Relaxed surfaces of Cu2CdSiSeS3 (Cm)

Miller indices refer to the conventional cell with roughly a = 7.8 Å, b = 7.8 Å, c = 6.5 Å, beta = 126.0°. A slab's termination, or an adsorbate's site, needn't be the most stable one. Unless it was free, the lattice is the bulk crystal's, which may come from another functional.

A (001) slab (3 Cd, 6 Cu, 9 S, 3 Se and 3 Si atoms), relaxed in r2SCAN with the first 10 atoms held:
24
Lattice="5.5252 0 0 -0.0125 5.5252 0 0 0 29.9916" pbc="T T F"
Cu 1.406 1.512 12.394
Cu 4.004 4.116 12.394
S 2.9 0.218 13.573
S 5.301 2.624 13.573
Si 4.118 1.404 14.895
Cd 1.291 4.225 14.884
S 5.304 0.221 16.242
Se 2.852 2.667 16.316
Cu 1.204 1.397 17.598
Cu 4.118 4.318 17.598
Cu 4.163 4.128 8.188
S 0.322 2.838 8.32
S 2.467 5.406 8.321
Cd 4.105 1.418 9.639
Si 1.393 4.122 9.682
S 2.583 2.94 11.043
Se 0.123 5.384 11.116
S 0.075 3.028 18.776
S 2.495 5.425 18.771
Cd 4.082 1.431 20.138
Si 1.328 4.184 20.097
S 2.374 2.873 21.436
Se 0.272 0.03 21.626
Cu 4.017 4.187 21.685

A (010) slab (3 Cd, 6 Cu, 9 S, 3 Se and 3 Si atoms), relaxed in r2SCAN:
24
Lattice="6.4728 0 0 -1.8208 6.2891 0 0 0 25.8636" pbc="T T F"
S 2.295 0.797 7.117
Cu 0.326 0.497 7.834
Se 1.533 4.072 8.789
Si 3.036 0.056 8.898
S 5.132 0.671 9.128
Cd -0.699 3.073 9.449
S 2.076 0.806 10.71
Cu 4.611 6.247 10.868
Cu 2.109 3.13 10.951
S 4.304 3.996 11.251
Se 5.519 0.949 12.932
Si 5.408 3.233 12.932
S 1.037 3.73 12.932
Cd 1.244 6.282 12.932
S 4.304 3.996 14.612
Cu 2.109 3.13 14.913
Cu 4.611 6.247 14.996
S 2.076 0.806 15.154
Cd -0.699 3.073 16.415
S 5.132 0.671 16.736
Si 3.036 0.056 16.965
Se 1.533 4.072 17.075
Cu 0.326 0.497 18.03
S 2.295 0.797 18.747

A (001) slab (3 Cd, 6 Cu, 9 S, 3 Se and 3 Si atoms), relaxed in r2SCAN with the first 8 atoms held:
24
Lattice="5.5252 0 0 -0.0125 5.5252 0 0 0 28.71" pbc="T T F"
Cu 1.406 1.512 12.394
Cu 4.004 4.116 12.394
S 2.9 0.218 13.573
S 5.301 2.624 13.573
Si 4.118 1.404 14.895
Cd 1.291 4.225 14.884
S 5.304 0.221 16.242
Se 2.852 2.667 16.316
Cu 0.67 1.042 7.862
Cu 4.472 4.853 7.862
S 0.12 3.081 8.247
S 2.432 5.399 8.247
Cd 4.134 1.388 9.641
Si 1.375 4.141 9.674
S 2.595 2.924 10.951
Se 0.147 5.366 11.159
Cu 1.213 1.378 17.667
Cu 4.137 4.309 17.667
S 0.088 3.002 18.773
S 2.511 5.43 18.773
Si 1.349 4.167 20.142
Cd 4.071 1.451 20.28
S 2.505 3.013 21.426
Se 0.122 5.39 21.569

A (111) slab (4 Cd, 8 Cu, 12 S, 4 Se and 4 Si atoms), relaxed in r2SCAN with the first 12 atoms held:
32
Lattice="5.5252 0 0 -2.7374 9.7489 0 0 0 25.7926" pbc="T T F"
S 2.937 0.784 11.113
Cu 1.496 8.643 11.314
Se -0.152 6.884 11.72
Cd 1.409 4.803 12.1
S -0.188 2.819 12.398
Cu 1.306 1.096 12.704
S 2.921 8.913 13.089
Si -1.419 7.194 13.596
S 2.924 5.456 14.063
Cu 4.221 3.566 14.263
Se 2.573 1.808 14.669
Cd 1.396 9.475 15.049
S 0.225 9.274 7.281
S 0.171 5.804 7.93
Si 0.972 7.673 8.268
Se -0.265 2.24 8.667
Cu 1.139 4.119 9.001
Cd 1.364 0.276 9.094
S 2.669 7.847 9.493
Cu -1.262 6.14 9.664
S 2.991 4.278 10.174
Si 4.14 2.502 10.626
S -0.164 7.455 15.325
Cu 1.572 5.868 15.903
S 0.168 3.883 16.024
Si 1.295 2.118 16.556
Cu -1.817 7.762 16.761
S 0.234 0.276 17.004
Cd 3.722 4.558 17.482
Cu 4.033 1.221 17.816
Se 2.299 6.546 18.086
S 2.394 2.469 18.354

A (11-2) slab (4 Cd, 8 Cu, 12 S, 4 Se and 4 Si atoms), relaxed in r2SCAN with the first 12 atoms held:
32
Lattice="5.5252 0 0 -2.6998 9.8232 0 0 0 25.8755" pbc="T T F"
Cd 1.421 2.522 10.791
S 2.946 4.532 11.137
Cu 1.521 6.248 11.664
S 2.637 8.253 11.802
Si 4.119 0.136 12.295
Se -0.14 1.96 12.832
Cu 4.119 4.04 13.044
S 0.224 5.608 13.454
Cd -1.291 7.659 13.718
S 0.234 9.669 14.064
Cu 1.508 1.562 14.591
S 2.625 3.567 14.729
S 3.045 5.128 7.554
S -2.341 9.303 7.855
Cu 1.379 3.907 8.087
Cd 1.879 7.321 8.315
S -0.328 2.931 8.904
Cu 4.524 0.583 9.113
Si 4.151 4.78 9.354
Se -0.157 6.661 9.87
Cu -1.637 8.769 9.929
S 2.871 0.422 10.562
Si 1.385 5.249 15.234
Se 2.604 7.142 15.736
Cu 1.174 9.144 16.11
S 0.144 0.88 16.328
Cd 4.234 3.093 16.748
Cu -0.906 6.886 16.895
S 0.29 5.007 17.03
Si 1.875 0.678 17.507
S -0.049 8.633 17.938
Se 2.612 2.366 18.67
